Relaxed point defects in CdIn2GeN4 (I-42m)

Each is one defect in a periodic cell, named by the atoms that it adds and removes. Nearby atoms may have rearranged, and its site needn't be the most stable one. Unless it was free, the lattice is the bulk crystal's, which may come from another functional.

In in place of one Cd atom (Cd7Ge8In17N32, charge +1), relaxed in r2SCAN+rVV10:
64
Lattice="-9.9176 0 0 0 -9.9176 0 -4.9588 -4.9588 9.2343" pbc="T T T"
Ge -7.452 -7.451 0.015
Cd -9.917 -4.959 0.002
Cd -4.958 -4.958 0.002
Ge -2.466 -2.464 0.015
Cd -4.958 -0.001 0.002
In 0 0.001 -0.001
N -1.349 -8.568 1.05
N -8.568 -1.348 1.049
N -6.368 -8.526 1.095
N -8.524 -6.369 1.095
N -3.531 -6.386 1.084
N -6.386 -3.532 1.083
N -1.392 -3.549 1.095
N -3.548 -1.392 1.095
In -7.431 -9.915 2.328
In -2.486 -9.92 2.328
In -9.915 -7.43 2.329
In -4.957 -7.439 2.298
In -7.438 -4.958 2.298
In -2.478 -4.96 2.298
In -9.92 -2.485 2.328
In -4.96 -2.478 2.298
N -10.989 -10.991 3.523
N -6.035 -11.001 3.521
N -8.844 -8.846 3.523
N -3.88 -8.835 3.52
N -11 -6.037 3.521
N -6.035 -6.037 3.507
N -8.834 -3.882 3.52
N -3.881 -3.882 3.507
Cd -7.439 -12.396 4.63
Ge -9.919 -9.916 4.626
Ge -4.96 -9.916 4.612
Cd -12.395 -7.439 4.63
Cd -7.437 -7.437 4.608
Ge -9.919 -4.957 4.612
Ge -4.959 -4.958 4.599
Cd -2.481 -2.48 4.609
N -8.842 -10.992 5.722
N -3.879 -10.992 5.707
N -10.993 -8.842 5.722
N -6.04 -8.842 5.707
N -8.843 -6.039 5.707
N -3.888 -6.03 5.706
N -10.993 -3.877 5.707
N -6.029 -3.889 5.706
In -9.92 -12.397 6.93
In -4.961 -12.389 6.9
In -12.398 -9.918 6.93
In -7.438 -9.914 6.93
In -9.916 -7.437 6.93
In -4.957 -7.446 6.9
In -12.39 -4.96 6.9
In -7.446 -4.956 6.9
N -8.509 -13.486 8.132
N -11.342 -11.343 8.144
N -6.349 -11.325 8.132
N -13.486 -8.51 8.133
N -8.492 -8.492 8.144
N -11.325 -6.349 8.133
N -13.529 -13.529 8.178
N -6.305 -6.305 8.177
Ge -7.425 -12.409 9.208
Ge -12.412 -7.423 9.209

In in place of one Ge atom (Cd8Ge7In17N32, charge -1), relaxed in r2SCAN+rVV10:
64
Lattice="-9.9176 0 0 0 -9.9176 0 -4.9588 -4.9588 9.2343" pbc="T T T"
Cd -9.919 -9.917 0.037
Cd -4.958 -9.917 0.004
Ge -2.475 -7.442 0.013
Cd -9.918 -4.958 0.003
Ge -7.448 -2.468 0.014
N -6.331 -8.492 1.052
N -1.407 -8.51 1.116
N -3.562 -6.356 1.087
N -8.496 -6.332 1.055
N -6.359 -3.558 1.087
N -1.425 -3.586 1.053
N -8.513 -1.403 1.12
N -3.585 -1.422 1.056
In -7.404 -9.894 2.277
In -2.514 -9.935 2.277
In -9.9 -7.403 2.278
In -4.966 -7.429 2.301
In -7.433 -4.963 2.301
In -2.489 -4.952 2.301
In -9.94 -2.512 2.276
In -4.954 -2.486 2.301
N -11.129 -11.127 3.403
N -8.706 -8.705 3.403
N -6.022 -10.993 3.506
N -3.895 -8.839 3.508
N -10.996 -6.022 3.507
N -6.029 -6.027 3.519
N -8.843 -3.894 3.506
N -3.89 -3.889 3.52
In -9.917 -9.916 4.615
Ge -4.962 -9.915 4.615
Cd -7.421 -7.416 4.642
Cd -2.499 -7.418 4.602
Ge -9.92 -4.956 4.615
Ge -4.961 -4.957 4.614
Cd -7.42 -2.497 4.598
Cd -2.5 -2.496 4.642
N -3.899 -10.991 5.727
N -6.022 -8.84 5.726
N -8.844 -6.018 5.727
N -3.893 -6.024 5.713
N -10.995 -3.895 5.726
N -6.027 -3.89 5.712
N -8.708 -11.127 5.831
N -11.125 -8.709 5.829
In -4.967 -12.404 6.931
In -4.954 -7.428 6.932
In -12.407 -4.963 6.932
In -7.431 -4.95 6.931
In -9.9 -12.429 6.956
In -12.432 -9.893 6.955
In -7.405 -9.935 6.957
In -9.941 -7.402 6.956
N -13.481 -13.478 8.146
N -11.323 -11.32 8.114
N -8.515 -8.512 8.115
N -6.357 -6.354 8.145
N -8.497 -13.503 8.177
N -6.331 -11.338 8.177
N -13.505 -8.493 8.179
N -11.341 -6.328 8.179
Ge -12.392 -12.387 9.216
Cd -9.919 -9.916 9.204
Ge -7.448 -7.443 9.216
